Relaxed structures: Fm-3m Pd(110) on Pnma LaYO3(100)

9 cells of Pd(110) on 2 of LaYO3(100), with [1-1-4] along [010]; the film is strained by +2.7% and +0.4% in the plane and −1.3% along its normal. The learned potential PET-MAD placed the film on the substrate, for up to three pairs of terminations. DFT then relaxed up to 6 Å on each side of the interface, with the rest of the substrate held and the rest of the film rigid, and the same atoms of each slab alone.

The strained slab of Fm-3m Pd(110) alone (Pd81), relaxed in r2SCAN+rVV10:
81
Lattice="0 8.4871 0 -11.7352 0 0 0 0 24" pbc="T T F"
Pd -2.748 0.789 6.702
Pd -5.356 1.732 6.702
Pd -7.964 2.675 6.702
Pd -10.572 3.618 6.702
Pd -1.444 4.561 6.702
Pd -4.052 5.504 6.702
Pd -6.66 6.447 6.702
Pd -9.268 7.39 6.702
Pd -0.141 8.333 6.702
Pd -7.313 0.318 7.902
Pd -9.92 1.261 7.902
Pd -0.793 2.204 7.902
Pd -3.401 3.147 7.902
Pd -6.009 4.09 7.902
Pd -8.617 5.033 7.902
Pd -11.224 5.976 7.902
Pd -2.097 6.919 7.902
Pd -4.705 7.862 7.902
Pd -2.751 0.789 9.323
Pd -5.359 1.732 9.323
Pd -7.966 2.675 9.323
Pd -10.574 3.618 9.323
Pd -1.447 4.561 9.323
Pd -4.055 5.504 9.323
Pd -6.662 6.447 9.323
Pd -9.27 7.39 9.323
Pd -0.143 8.333 9.323
Pd -7.315 0.318 10.645
Pd -9.923 1.261 10.645
Pd -0.796 2.204 10.645
Pd -3.404 3.147 10.645
Pd -6.012 4.09 10.645
Pd -8.619 5.033 10.645
Pd -11.227 5.976 10.645
Pd -2.1 6.919 10.645
Pd -4.708 7.862 10.645
Pd -2.752 0.789 12.008
Pd -5.36 1.732 12.008
Pd -7.968 2.675 12.008
Pd -10.576 3.618 12.008
Pd -1.448 4.561 12.008
Pd -4.056 5.504 12.008
Pd -6.664 6.447 12.008
Pd -9.272 7.39 12.008
Pd -0.144 8.333 12.008
Pd -7.314 0.319 13.332
Pd -9.922 1.262 13.332
Pd -0.795 2.205 13.332
Pd -3.403 3.148 13.332
Pd -6.011 4.091 13.332
Pd -8.618 5.034 13.332
Pd -11.226 5.977 13.332
Pd -2.099 6.92 13.332
Pd -4.707 7.863 13.332
Pd -2.746 0.79 14.678
Pd -5.354 1.733 14.678
Pd -7.962 2.676 14.678
Pd -10.569 3.619 14.678
Pd -1.442 4.562 14.678
Pd -4.05 5.505 14.678
Pd -6.658 6.448 14.678
Pd -9.265 7.391 14.678
Pd -0.138 8.334 14.678
Pd -7.308 0.318 16.079
Pd -9.916 1.261 16.079
Pd -0.788 2.204 16.079
Pd -3.396 3.147 16.079
Pd -6.004 4.09 16.079
Pd -8.612 5.033 16.079
Pd -11.22 5.976 16.079
Pd -2.092 6.919 16.079
Pd -4.7 7.862 16.079
Pd -2.744 0.788 17.308
Pd -5.352 1.731 17.308
Pd -7.96 2.674 17.308
Pd -10.568 3.618 17.308
Pd -1.44 4.561 17.308
Pd -4.048 5.503 17.308
Pd -6.656 6.447 17.308
Pd -9.264 7.389 17.308
Pd -0.136 8.332 17.308
